Relaxed structures from a DFT study of Hf(NEt2)4 adsorbed on hydroxylated α-Al2O3(0001), with 15.3 bridging OH per nm²

They can include metastable forms and reference structures, such as a clean host or a free molecule. Learned potentials proposed many of the starting structures, and made any amorphous part.

The free adsorbate (C16H40HfN4), relaxed in r2SCAN+rVV10:
61
C16H40HfN4
Hf -0.119 0.101 0.059
C 3.137 0.324 2.657
C 2.565 1.161 1.514
N 1.849 0.383 0.52
C 2.694 -0.411 -0.368
C 3.489 0.401 -1.388
H 2.339 -0.222 3.165
H 3.863 -0.406 2.296
H 3.642 0.959 3.387
H 1.876 1.901 1.931
H 3.376 1.74 1.05
H 3.374 -1.054 0.209
H 2.05 -1.111 -0.923
H 2.811 0.96 -2.035
H 4.162 1.109 -0.903
H 4.096 -0.257 -2.014
C 0.587 -3.884 -0.461
C 0.366 -2.938 0.718
N -0.559 -1.853 0.426
C -1.964 -2.245 0.47
C -2.538 -2.321 1.882
H 1.279 -4.686 -0.193
H 1.003 -3.34 -1.312
H -0.347 -4.345 -0.786
H 0.018 -3.517 1.585
H 1.327 -2.506 1.015
H -2.107 -3.206 -0.044
H -2.553 -1.519 -0.106
H -2.495 -1.337 2.351
H -1.975 -3.019 2.503
H -3.579 -2.652 1.864
C -0.633 2.646 3.031
C -0.978 1.257 2.498
N -1.443 1.233 1.119
C -2.696 1.929 0.919
C -3.334 1.609 -0.421
H 0.056 3.159 2.357
H -1.53 3.26 3.123
H -0.172 2.581 4.019
H -1.722 0.791 3.166
H -0.08 0.616 2.579
H -2.561 3.02 0.997
H -3.396 1.656 1.728
H -3.561 0.544 -0.501
H -4.266 2.165 -0.541
H -2.67 1.866 -1.247
C 0.254 2.743 -1.719
C -0.105 1.6 -2.658
N -0.426 0.372 -1.95
C -0.968 -0.652 -2.832
C 0.042 -1.226 -3.825
H -0.572 2.978 -1.044
H 0.496 3.643 -2.286
H 1.128 2.493 -1.109
H -0.972 1.9 -3.272
H 0.725 1.454 -3.366
H -1.826 -0.243 -3.391
H -1.354 -1.471 -2.218
H -0.409 -2.03 -4.411
H 0.905 -1.634 -3.293
H 0.402 -0.469 -4.522

A slab (Al49C16H61HfN4O84), relaxed in r2SCAN+rVV10 with the first 35 atoms held:
215
Lattice="12.5758 0 0 -6.2879 10.891 0 0 0 31" pbc="T T F"
Al 0.001 0 5
Al 8.085 1.556 5
Al 3.594 3.112 5
Al -0.897 4.668 5
Al 7.187 6.224 5
Al 2.696 7.78 5
Al -1.796 9.335 5
O 11.002 0.59 5.137
O 1.299 1.069 5.137
O 3.871 1.453 5.137
O 6.511 2.146 5.137
O 9.383 2.625 5.137
O -0.621 3.009 5.137
O 2.019 3.702 5.137
O 4.892 4.181 5.137
O 7.464 4.565 5.137
O -2.472 5.258 5.137
O 0.401 5.737 5.137
O 2.972 6.121 5.137
O 5.612 6.814 5.137
O -4.091 7.293 5.137
O -1.519 7.677 5.137
O 1.121 8.369 5.137
O 3.994 8.848 5.137
O 6.565 9.233 5.137
O -3.37 9.925 5.137
O -0.498 10.404 5.137
O 2.074 10.789 5.137
Al 5.391 1.038 6.002
Al 0.899 2.594 6.002
Al 8.984 4.149 6.002
Al 4.492 5.705 6.002
Al 0.001 7.261 6.002
Al -4.49 8.817 6.002
Al 3.594 10.373 6.002
Al 2.696 0.519 6.281
Al 10.78 2.075 6.281
Al 6.289 3.631 6.281
Al 1.797 5.187 6.281
Al -2.694 6.743 6.281
Al 5.39 8.299 6.281
Al 0.899 9.854 6.281
O 4.276 0.065 7.281
O 6.789 0.558 7.278
O 9.598 0.933 7.279
O -0.216 1.621 7.282
O 2.298 2.114 7.278
O 5.106 2.488 7.278
O 7.869 3.177 7.28
O 10.382 3.671 7.279
O 0.615 4.044 7.278
O 3.377 4.733 7.28
O 5.891 5.227 7.277
O 8.7 5.6 7.279
O -1.115 6.288 7.28
O 1.399 6.782 7.278
O 4.207 7.156 7.28
O 6.969 7.845 7.28
O -3.093 8.339 7.278
O -0.283 8.712 7.278
O 2.479 9.401 7.28
O 4.992 9.895 7.279
O -4.775 10.268 7.28
Al 3.595 3.11 8.148
Al 7.187 6.223 8.15
Al 8.086 1.554 8.15
Al -0.896 4.666 8.151
Al 2.695 7.779 8.153
Al -1.795 9.333 8.151
Al -6.286 10.889 8.152
Al 5.389 1.036 8.611
Al 0.897 2.593 8.611
Al 8.981 4.15 8.61
Al 4.487 5.707 8.611
Al -0.001 7.262 8.612
Al -4.494 8.818 8.611
Al 3.59 10.373 8.612
O 8.361 0.12 9.464
O 11.186 0.478 9.47
O 1.112 0.965 9.469
O 3.87 1.675 9.465
O 6.695 2.035 9.464
O 9.197 2.52 9.466
O -0.621 3.232 9.465
O 2.202 3.587 9.467
O 4.708 4.074 9.461
O 7.463 4.788 9.465
O -2.29 5.144 9.471
O 0.212 5.63 9.466
O 2.967 6.344 9.464
O 5.795 6.701 9.467
O 8.296 7.187 9.463
O -1.523 7.897 9.46
O 1.307 8.258 9.466
O 3.807 8.745 9.467
O 6.564 9.457 9.466
O -3.187 9.815 9.468
O -0.686 10.296 9.467
Al 2.696 0.516 10.387
Al 10.78 2.073 10.384
Al 6.289 3.628 10.384
Al 1.797 5.185 10.392
Al -2.696 6.741 10.383
Al 5.389 8.298 10.386
Al 0.899 9.851 10.391
Al 12.554 0.021 10.725
Al 8.063 1.573 10.721
Al 3.574 3.129 10.714
Al -0.917 4.687 10.722
Al 7.162 6.245 10.72
Al 2.672 7.794 10.726
Al -1.816 9.353 10.724
O 6.927 0.448 11.589
H 4.83 0.592 11.647
O 9.604 1.099 11.57
O -0.422 1.543 11.633
O 2.453 2 11.616
O 5.113 2.658 11.57
O 7.665 3.098 11.626
O -2.039 3.552 11.61
H 8.417 3.714 11.626
O 0.622 4.216 11.579
O 3.18 4.657 11.602
O 6.041 5.111 11.613
H 3.926 5.28 11.613
O 8.703 5.772 11.572
O -1.32 6.21 11.632
O 1.537 6.669 11.602
H -0.566 6.827 11.637
O 4.219 7.322 11.56
O 6.765 7.766 11.63
O -2.953 8.223 11.593
H 7.52 8.379 11.646
O -0.275 8.873 11.56
O 2.271 9.317 11.633
O 5.142 9.779 11.614
O -4.768 10.438 11.574
O -2.217 10.874 11.635
H 0.332 2.158 11.656
H 3.021 9.935 11.659
H 7.255 0.18 12.45
H 2.865 1.703 12.431
H -1.619 3.245 12.417
H 6.446 4.825 12.436
H -2.574 7.957 12.434
H 5.542 9.486 12.437
H 9.764 1.361 12.476
H 5.275 2.932 12.473
H 0.794 4.489 12.482
H 8.847 6.068 12.471
H 1.803 6.408 12.49
H 4.377 7.576 12.468
H -0.072 9.024 12.484
H -4.608 10.711 12.477
H 2.581 3.84 13.739
H 9.086 4.225 13.694
H 3.723 5.829 13.739
H 2.546 8.045 13.948
H -1.21 5.093 13.957
H -1.786 8.991 14.001
H -1.896 7.243 14.129
H 1.246 9.91 14.14
H -0.389 10.617 14.132
H -1.295 3.418 14.473
H 1.067 3.638 14.615
C 2.084 4.041 14.698
C -1.616 4.439 14.748
C 9.437 4.508 14.688
C 3.291 6.143 14.701
H 4.162 8.125 14.673
C -1.748 8.158 14.72
C 3.176 7.657 14.753
C 0.46 10.345 14.766
N 2.001 5.493 14.899
H 9.085 5.517 14.921
H 7.131 0.378 15.207
H -3.866 8.348 15.151
H 8.98 3.824 15.407
N -0.437 8.075 15.351
H 4.011 5.821 15.471
H 2.804 2.216 15.622
H 2.753 7.987 15.708
C -2.917 8.307 15.693
C 2.801 3.292 15.82
H 3.84 3.611 15.921
Hf 0.386 6.267 15.929
C 0.05 9.353 15.854
N -1.038 4.826 16.028
H 10.833 2.082 16.242
H -2.834 9.222 16.283
H -2.947 7.458 16.381
H 0.914 9.161 16.5
H -0.701 9.832 16.502
H 2.301 3.46 16.779
H -0.117 2.387 16.865
C -1.18 2.55 17.053
C -1.481 4.042 17.17
H 10.017 4.178 17.346
H 3.039 5.915 17.541
N 1.101 6.581 17.798
H 11.126 2.035 17.978
H 3.161 8.403 17.987
H -0.974 4.437 18.053
H -0.82 7.271 18.199
C 2.44 6.383 18.327
C 0.154 7.219 18.708
C 3.132 7.663 18.79
H 0.435 8.265 18.903
H 4.158 7.45 19.094
H 2.426 5.665 19.161
H 2.622 8.114 19.644
H -0.287 5.452 19.893
C -0.026 6.502 20.042
H 0.886 6.538 20.641
H -0.821 6.975 20.622

A slab (Al49C16H61HfN4O84), relaxed in r2SCAN+rVV10 with the first 35 atoms held:
215
Lattice="12.5758 0 0 -6.2879 10.891 0 0 0 31" pbc="T T F"
Al 0.001 0 5
Al 8.085 1.556 5
Al 3.594 3.112 5
Al -0.897 4.668 5
Al 7.187 6.224 5
Al 2.696 7.78 5
Al -1.796 9.335 5
O 11.002 0.59 5.137
O 1.299 1.069 5.137
O 3.871 1.453 5.137
O 6.511 2.146 5.137
O 9.383 2.625 5.137
O -0.621 3.009 5.137
O 2.019 3.702 5.137
O 4.892 4.181 5.137
O 7.464 4.565 5.137
O -2.472 5.258 5.137
O 0.401 5.737 5.137
O 2.972 6.121 5.137
O 5.612 6.814 5.137
O -4.091 7.293 5.137
O -1.519 7.677 5.137
O 1.121 8.369 5.137
O 3.994 8.848 5.137
O 6.565 9.233 5.137
O -3.37 9.925 5.137
O -0.498 10.404 5.137
O 2.074 10.789 5.137
Al 5.391 1.038 6.002
Al 0.899 2.594 6.002
Al 8.984 4.149 6.002
Al 4.492 5.705 6.002
Al 0.001 7.261 6.002
Al -4.49 8.817 6.002
Al 3.594 10.373 6.002
Al 2.696 0.519 6.281
Al 10.78 2.075 6.281
Al 6.289 3.631 6.281
Al 1.797 5.187 6.281
Al -2.694 6.743 6.281
Al 5.391 8.299 6.281
Al 0.899 9.854 6.281
O 4.275 0.066 7.281
O 6.789 0.559 7.278
O 9.598 0.933 7.279
O -0.216 1.621 7.282
O 2.298 2.115 7.279
O 5.106 2.489 7.278
O 7.869 3.177 7.281
O 10.382 3.67 7.278
O 0.615 4.044 7.278
O 3.377 4.733 7.281
O 5.891 5.227 7.278
O 8.699 5.6 7.279
O -1.115 6.289 7.279
O 1.399 6.783 7.277
O 4.208 7.156 7.279
O 6.97 7.845 7.281
O -3.093 8.339 7.278
O -0.283 8.712 7.279
O 2.479 9.401 7.28
O 4.993 9.895 7.279
O -4.774 10.269 7.279
Al -0.897 4.668 8.148
Al 8.086 1.554 8.151
Al 3.596 3.11 8.15
Al 7.188 6.222 8.151
Al 2.696 7.778 8.15
Al -1.795 9.334 8.152
Al -6.286 10.889 8.152
Al 5.388 1.037 8.612
Al 0.897 2.594 8.611
Al 8.98 4.149 8.611
Al 4.489 5.707 8.611
Al -0.002 7.264 8.611
Al -4.492 8.818 8.611
Al 3.591 10.373 8.611
O 8.36 0.12 9.464
O 11.186 0.477 9.47
O 1.113 0.965 9.468
O 3.87 1.677 9.465
O 6.694 2.035 9.467
O 9.195 2.518 9.465
O -0.62 3.232 9.464
O 2.2 3.59 9.47
O 4.707 4.076 9.465
O 7.463 4.788 9.466
O -2.289 5.145 9.467
O 0.213 5.633 9.461
O 2.97 6.345 9.461
O 5.798 6.701 9.467
O 8.298 7.187 9.466
O -1.524 7.898 9.459
O 1.308 8.257 9.466
O 3.809 8.745 9.466
O 6.566 9.457 9.464
O -3.186 9.814 9.47
O -0.686 10.297 9.466
Al 2.699 0.517 10.387
Al 10.778 2.072 10.383
Al 6.29 3.628 10.389
Al 1.794 5.188 10.386
Al -2.694 6.741 10.385
Al 5.394 8.299 10.384
Al 0.899 9.851 10.388
Al 12.556 0.022 10.724
Al 8.062 1.573 10.723
Al 3.571 3.135 10.719
Al -0.919 4.685 10.716
Al 7.165 6.243 10.722
Al 2.677 7.799 10.722
Al -1.816 9.353 10.724
O 6.927 0.445 11.592
H 4.832 0.593 11.648
O 9.603 1.096 11.571
O -0.422 1.546 11.631
O 2.452 2 11.611
H 0.329 2.164 11.643
O 5.109 2.662 11.575
O 7.663 3.095 11.631
O -2.051 3.551 11.597
O 0.617 4.235 11.585
O 3.175 4.664 11.614
O 6.041 5.112 11.614
H 3.927 5.281 11.628
O 8.705 5.768 11.575
O -1.321 6.207 11.624
O 1.55 6.671 11.611
H -0.568 6.824 11.645
O 4.223 7.322 11.557
O 6.767 7.765 11.63
O -2.946 8.222 11.605
H 7.523 8.377 11.648
O -0.273 8.868 11.554
O 2.276 9.32 11.629
O 5.15 9.778 11.616
H 3.02 9.947 11.644
O -4.766 10.438 11.572
O -2.215 10.875 11.635
H 8.417 3.708 11.652
H 2.865 1.712 12.429
H -1.662 3.249 12.422
H 6.442 4.825 12.438
H 1.932 6.366 12.438
H -2.556 7.949 12.44
H 5.56 9.48 12.431
H 7.262 0.178 12.451
H 9.763 1.357 12.478
H 5.262 2.94 12.478
H 0.747 4.572 12.476
H 8.859 6.058 12.474
H 4.4 7.558 12.466
H -0.077 9.043 12.474
H -4.601 10.704 12.477
H 1.191 2.935 13.637
H -1.11 4.712 13.703
H 3.812 9.182 13.932
H 3.227 4.284 14.037
H 1.256 9.624 14.003
H -1.656 6.975 14.139
H -0.372 10.347 14.107
H 3.785 6.635 14.241
H 2.221 7.453 14.245
H -1.688 8.724 14.192
H -1.068 2.273 14.312
H 3.437 2.622 14.611
C 1.399 3.312 14.646
C -0.828 4.395 14.717
C 0.524 10.083 14.676
C 2.892 3.556 14.778
C 3.15 7.324 14.827
C -1.576 7.828 14.822
H 10.046 3.088 14.891
N 0.621 4.511 14.931
C 3.832 8.691 14.909
H 7.235 0.129 15.05
C -1.445 3.029 15.007
H 4.872 8.603 15.232
H 1.111 2.503 15.337
H -3.696 7.824 15.31
H -1.332 5.13 15.379
N -0.258 7.816 15.445
H 3.311 9.339 15.617
H 3.15 3.92 15.775
C -2.73 7.795 15.823
C 0.201 9.146 15.838
H -1.229 2.689 16.021
Hf 0.849 6.182 16.08
N 2.817 6.715 16.111
H 4.733 5.911 16.329
H -2.686 6.885 16.428
H 1.104 9.031 16.448
H -2.687 8.648 16.504
H -0.535 9.64 16.492
C 3.989 6.469 16.926
H 4.478 7.415 17.2
H 0.79 3.594 17.382
H -1.689 3.731 18.008
H 3.251 4.716 17.966
N 0.346 5.548 17.965
C 3.681 5.694 18.193
H -0.575 8.154 18.183
C 0.428 4.123 18.269
H 1.138 8.082 18.626
C -0.892 3.494 18.716
H -0.795 2.408 18.778
H 4.594 5.538 18.77
H 2.964 6.23 18.817
C 0.127 7.811 18.944
H 1.181 3.957 19.059
C 0.003 6.315 19.15
H -1.02 6.092 19.486
H -1.199 3.854 19.699
H -0.089 8.347 19.87
H 0.666 6.005 19.977

A slab (Al49C16H61HfN4O84), relaxed in r2SCAN+rVV10 with the first 35 atoms held:
215
Lattice="12.5758 0 0 -6.2879 10.891 0 0 0 31" pbc="T T F"
Al 0.001 0 5
Al 8.085 1.556 5
Al 3.594 3.112 5
Al -0.897 4.668 5
Al 7.187 6.224 5
Al 2.696 7.78 5
Al -1.796 9.335 5
O 11.002 0.59 5.137
O 1.299 1.069 5.137
O 3.871 1.453 5.137
O 6.511 2.146 5.137
O 9.383 2.625 5.137
O -0.621 3.009 5.137
O 2.019 3.702 5.137
O 4.892 4.181 5.137
O 7.464 4.565 5.137
O -2.472 5.258 5.137
O 0.401 5.737 5.137
O 2.972 6.121 5.137
O 5.612 6.814 5.137
O -4.091 7.293 5.137
O -1.519 7.677 5.137
O 1.121 8.369 5.137
O 3.994 8.848 5.137
O 6.565 9.233 5.137
O -3.37 9.925 5.137
O -0.498 10.404 5.137
O 2.074 10.789 5.137
Al 5.391 1.038 6.002
Al 0.899 2.594 6.002
Al 8.984 4.149 6.002
Al 4.492 5.705 6.002
Al 0.001 7.261 6.002
Al -4.49 8.817 6.002
Al 3.594 10.373 6.002
Al 2.696 0.519 6.281
Al 10.78 2.075 6.281
Al 6.289 3.631 6.281
Al 1.797 5.187 6.281
Al -2.694 6.743 6.281
Al 5.39 8.299 6.281
Al 0.899 9.854 6.281
O 4.275 0.066 7.282
O 6.788 0.56 7.278
O 9.598 0.933 7.278
O -0.216 1.622 7.28
O 2.298 2.115 7.277
O 5.107 2.489 7.279
O 7.868 3.177 7.281
O 10.382 3.671 7.279
O 0.614 4.044 7.279
O 3.377 4.733 7.28
O 5.891 5.227 7.278
O 8.7 5.601 7.279
O -1.115 6.289 7.282
O 1.398 6.782 7.278
O 4.208 7.157 7.279
O 6.97 7.845 7.28
O -3.092 8.339 7.279
O -0.284 8.713 7.279
O 2.479 9.4 7.28
O 4.992 9.894 7.277
O -4.775 10.268 7.279
Al 3.594 3.11 8.149
Al 7.188 6.223 8.149
Al 8.086 1.554 8.151
Al -0.897 4.666 8.155
Al 2.696 7.778 8.15
Al -1.795 9.334 8.152
Al -6.288 10.89 8.15
Al 5.388 1.039 8.612
Al 0.895 2.594 8.612
Al 8.981 4.15 8.612
Al 4.488 5.706 8.611
Al -0.002 7.26 8.612
Al -4.494 8.819 8.611
Al 3.59 10.374 8.611
O 8.356 0.119 9.46
O 11.189 0.477 9.463
O 1.113 0.965 9.466
O 3.869 1.677 9.464
O 6.694 2.034 9.472
O 9.196 2.52 9.464
O -0.621 3.232 9.467
O 2.201 3.588 9.468
O 4.708 4.075 9.464
O 7.462 4.788 9.465
O -2.289 5.144 9.471
O 0.213 5.628 9.466
O 2.97 6.346 9.46
O 5.795 6.702 9.469
O 8.298 7.19 9.463
O -1.52 7.901 9.466
O 1.303 8.259 9.467
O 3.807 8.745 9.468
O 6.563 9.455 9.464
O -3.187 9.814 9.47
O -0.685 10.301 9.469
Al 2.694 0.519 10.386
Al 10.781 2.072 10.388
Al 6.29 3.629 10.389
Al 1.795 5.184 10.389
Al -2.694 6.741 10.383
Al 5.39 8.298 10.388
Al 0.899 9.853 10.388
Al 12.553 0.021 10.72
Al 8.066 1.574 10.722
Al 3.573 3.133 10.717
Al -0.915 4.681 10.731
Al 7.162 6.245 10.718
Al 2.673 7.8 10.72
Al -1.82 9.357 10.724
O 9.611 1.087 11.545
O 6.943 0.444 11.616
O -0.425 1.539 11.628
O 2.452 2.003 11.615
O 5.112 2.659 11.573
O 7.67 3.098 11.632
O -2.048 3.551 11.607
H 8.426 3.71 11.635
O 0.622 4.22 11.591
O 3.175 4.66 11.608
O 6.043 5.11 11.615
H 3.926 5.278 11.633
O 8.702 5.777 11.567
O -1.317 6.215 11.622
O 1.537 6.672 11.589
H -0.561 6.828 11.629
O 4.212 7.322 11.57
O 6.764 7.765 11.63
O -2.942 8.223 11.615
O -0.28 8.883 11.576
O 2.272 9.319 11.63
O 5.144 9.778 11.615
H 3.024 9.936 11.647
O -4.771 10.436 11.568
O -2.219 10.88 11.631
H 4.823 0.603 11.652
H 0.32 2.163 11.661
H 7.516 8.382 11.651
H 7.346 0.159 12.44
H 2.872 1.699 12.423
H 6.451 4.824 12.436
H 1.896 6.382 12.431
H -2.537 7.939 12.438
H 5.548 9.49 12.437
H 9.803 1.295 12.458
H 5.262 2.933 12.478
H -1.7 3.282 12.463
H 0.78 4.469 12.507
H 8.834 6.087 12.462
H 4.373 7.59 12.475
H -0.118 9.165 12.476
H -4.628 10.704 12.476
H -2.068 5.36 13.728
H 9.122 4.314 13.818
H 3.064 3.456 13.91
H 2.89 5.907 13.87
H 0.367 6.781 13.857
H 2.73 0.465 14.002
H 8.848 2.171 13.966
H 1.089 2.274 14.179
H 0.206 0.784 14.421
H 10.36 1.316 14.397
C -2.734 4.864 14.439
H 8.486 6.561 14.618
H 4.472 4.206 14.675
C 9.439 1.76 14.79
C 3.395 4.041 14.768
C 2.663 5.366 14.803
C 0.966 1.437 14.887
C 0.463 6.438 14.898
C 2.29 0.673 14.983
N 1.234 5.192 14.976
N -1.962 3.924 15.246
H -0.578 6.215 15.203
H 8.85 0.966 15.258
C 9.094 5.914 15.261
H 1.918 7.971 15.421
H -4.133 10.598 15.472
H 3.023 1.242 15.557
H 3.082 5.989 15.609
H 3.214 3.473 15.684
C 9.793 2.848 15.799
H -2.784 6.549 15.812
C 0.961 7.583 15.774
H 0.245 8.408 15.751
Hf -0.053 3.931 15.978
H 8.419 5.456 15.987
N 0.491 1.961 16.166
H 8.869 3.259 16.233
H 10.326 2.38 16.636
H 11.951 0.264 16.695
H 1.075 7.259 16.811
C 0.179 0.903 17.108
H 1.045 0.239 17.238
H 2.428 5.123 17.456
H -2.383 4.598 17.773
N -0.305 4.663 17.875
H -1.693 7.028 17.866
H 2.15 3.457 17.986
C 2.136 4.503 18.306
H -1.116 2.037 18.447
C -0.231 1.399 18.483
C -1.609 4.947 18.46
C 0.767 4.9 18.829
C -1.859 6.424 18.762
H 0.57 1.98 18.943
H 12.124 0.549 19.131
H 2.892 4.627 19.083
H 0.803 5.958 19.131
H -2.889 6.576 19.091
H -1.728 4.369 19.393
H -1.203 6.799 19.548
H 0.553 4.333 19.752

A slab (Al49C16H61HfN4O84), relaxed in r2SCAN+rVV10 with the first 35 atoms held:
215
Lattice="12.5758 0 0 -6.2879 10.891 0 0 0 31" pbc="T T F"
Al 0.001 0 5
Al 8.085 1.556 5
Al 3.594 3.112 5
Al -0.897 4.668 5
Al 7.187 6.224 5
Al 2.696 7.78 5
Al -1.796 9.335 5
O 11.002 0.59 5.137
O 1.299 1.069 5.137
O 3.871 1.453 5.137
O 6.511 2.146 5.137
O 9.383 2.625 5.137
O -0.621 3.009 5.137
O 2.019 3.702 5.137
O 4.892 4.181 5.137
O 7.464 4.565 5.137
O -2.472 5.258 5.137
O 0.401 5.737 5.137
O 2.972 6.121 5.137
O 5.612 6.814 5.137
O -4.091 7.293 5.137
O -1.519 7.677 5.137
O 1.121 8.369 5.137
O 3.994 8.848 5.137
O 6.565 9.233 5.137
O -3.37 9.925 5.137
O -0.498 10.404 5.137
O 2.074 10.789 5.137
Al 5.391 1.038 6.002
Al 0.899 2.594 6.002
Al 8.984 4.149 6.002
Al 4.492 5.705 6.002
Al 0.001 7.261 6.002
Al -4.49 8.817 6.002
Al 3.594 10.373 6.002
Al 2.696 0.52 6.281
Al 10.78 2.075 6.28
Al 6.288 3.631 6.281
Al 1.797 5.187 6.281
Al -2.694 6.743 6.281
Al 5.391 8.298 6.28
Al 0.899 9.854 6.28
O 4.275 0.066 7.281
O 6.788 0.559 7.278
O 9.598 0.934 7.277
O -0.217 1.622 7.279
O 2.298 2.116 7.278
O 5.106 2.488 7.28
O 7.868 3.177 7.281
O 10.382 3.671 7.279
O 0.614 4.045 7.278
O 3.376 4.733 7.28
O 5.89 5.226 7.278
O 8.699 5.601 7.28
O -1.115 6.289 7.281
O 1.399 6.783 7.278
O 4.208 7.156 7.278
O 6.971 7.844 7.28
O -3.092 8.338 7.278
O -0.284 8.712 7.279
O 2.479 9.4 7.28
O 4.992 9.894 7.277
O -4.774 10.267 7.277
Al 8.086 1.554 8.149
Al 2.697 7.777 8.149
Al -6.286 10.89 8.147
Al 3.594 3.112 8.154
Al -0.897 4.667 8.15
Al 7.187 6.222 8.151
Al -1.796 9.334 8.151
Al 5.386 1.04 8.612
Al 0.896 2.593 8.61
Al 8.979 4.151 8.613
Al 4.49 5.704 8.612
Al -0.003 7.262 8.611
Al -4.493 8.817 8.611
Al 3.592 10.373 8.609
O 8.363 0.122 9.458
O 11.185 0.477 9.465
O 1.112 0.961 9.46
O 3.865 1.675 9.468
O 6.692 2.035 9.471
O 9.197 2.521 9.466
O -0.622 3.234 9.464
O 2.2 3.59 9.469
O 4.701 4.073 9.466
O 7.46 4.788 9.465
O -2.289 5.146 9.47
O 0.214 5.634 9.466
O 2.972 6.345 9.462
O 5.796 6.704 9.464
O 8.299 7.188 9.468
O -1.52 7.899 9.466
O 1.305 8.258 9.467
O 3.807 8.745 9.466
O 6.562 9.454 9.46
O -3.185 9.811 9.467
O -0.684 10.298 9.463
Al 2.695 0.516 10.389
Al 10.782 2.073 10.385
Al 6.283 3.629 10.396
Al 1.798 5.186 10.383
Al -2.695 6.742 10.39
Al 5.391 8.296 10.386
Al 0.901 9.854 10.38
Al 12.555 0.016 10.714
Al 8.065 1.578 10.717
Al 3.564 3.125 10.729
Al -0.921 4.688 10.721
Al 7.164 6.242 10.721
Al 2.675 7.803 10.72
Al -1.815 9.355 10.721
O 6.943 0.438 11.595
H 4.81 0.619 11.635
O 9.604 1.099 11.569
O -0.418 1.54 11.613
O 2.426 1.999 11.605
H 0.34 2.15 11.632
O 5.103 2.662 11.581
O 7.662 3.096 11.63
O -2.039 3.553 11.615
O 0.619 4.221 11.576
O 3.17 4.653 11.628
O 6.023 5.118 11.587
H 3.931 5.259 11.642
O 8.704 5.766 11.571
O -1.319 6.21 11.631
O 1.559 6.667 11.614
H -0.569 6.829 11.648
O 4.214 7.327 11.571
O 6.764 7.763 11.63
O -2.938 8.225 11.619
O -0.274 8.878 11.569
O 2.273 9.323 11.628
O 5.146 9.779 11.613
O -4.764 10.425 11.553
O -2.217 10.878 11.623
H 8.409 3.718 11.652
H 7.517 8.378 11.651
H 3.026 9.939 11.651
H 7.342 0.144 12.416
H -1.63 3.271 12.437
H 1.997 6.375 12.418
H -2.531 7.926 12.436
H 5.552 9.487 12.433
H 9.766 1.373 12.472
H 2.704 1.761 12.496
H 5.221 2.924 12.496
H 0.759 4.544 12.466
H 6.346 4.868 12.455
H 8.861 6.024 12.479
H 4.374 7.602 12.474
H -0.101 9.135 12.474
H -4.58 10.676 12.458
H 0.505 0.425 13.775
H 5.284 0.835 13.802
H 6.672 1.884 13.765
H 0.389 2.875 13.95
H -3.262 10.333 13.897
H 7.114 3.973 14.022
H 0.819 5.852 14.021
H 2.413 3.994 14.255
C 6.005 1.343 14.448
H 5.637 4.881 14.448
H 1.077 10.531 14.537
H -1.068 2.122 14.612
H 3.266 5.472 14.637
C 0.699 0.9 14.748
C 0.007 2.247 14.756
C 6.538 4.406 14.846
C -3.428 10.649 14.939
N 2.12 1.023 15.009
C 2.471 4.799 15.009
C 1.148 5.569 15.025
C 6.813 0.298 15.218
N 5.289 2.282 15.308
H 7.154 5.178 15.314
H -4.955 9.143 15.328
H -2.405 10.833 15.319
H 0.22 0.25 15.498
H 0.357 4.975 15.483
H 1.245 6.498 15.589
H 0.167 2.761 15.707
H -3.315 8.648 15.737
C -4.009 9.492 15.746
H -0.13 10.564 15.83
H 7.546 0.76 15.882
C 6.148 3.33 15.856
Hf 3.387 2.26 16.058
H 7.059 2.892 16.291
N 2.845 4.224 16.298
H 5.627 3.815 16.691
H -4.174 9.787 16.786
H 3.803 5.973 16.935
C 3.06 5.242 17.308
H 0.901 1.023 17.431
H 2.141 5.819 17.479
N 3.616 1.467 17.932
H 5.694 1.585 17.865
H -1.237 10.028 17.866
H 1.146 2.647 18.091
C 1.168 1.58 18.331
C 4.918 1.194 18.528
H 4.467 4.149 18.559
C 3.527 4.696 18.646
C -1.092 10.604 18.782
C 2.532 1.159 18.85
H 2.5 0.083 19.083
H 0.399 1.388 19.081
H 2.791 4.014 19.072
H -0.063 10.461 19.119
H 3.677 5.519 19.347
H 5.01 1.743 19.481
H -1.75 10.19 19.547
H 2.725 1.665 19.812
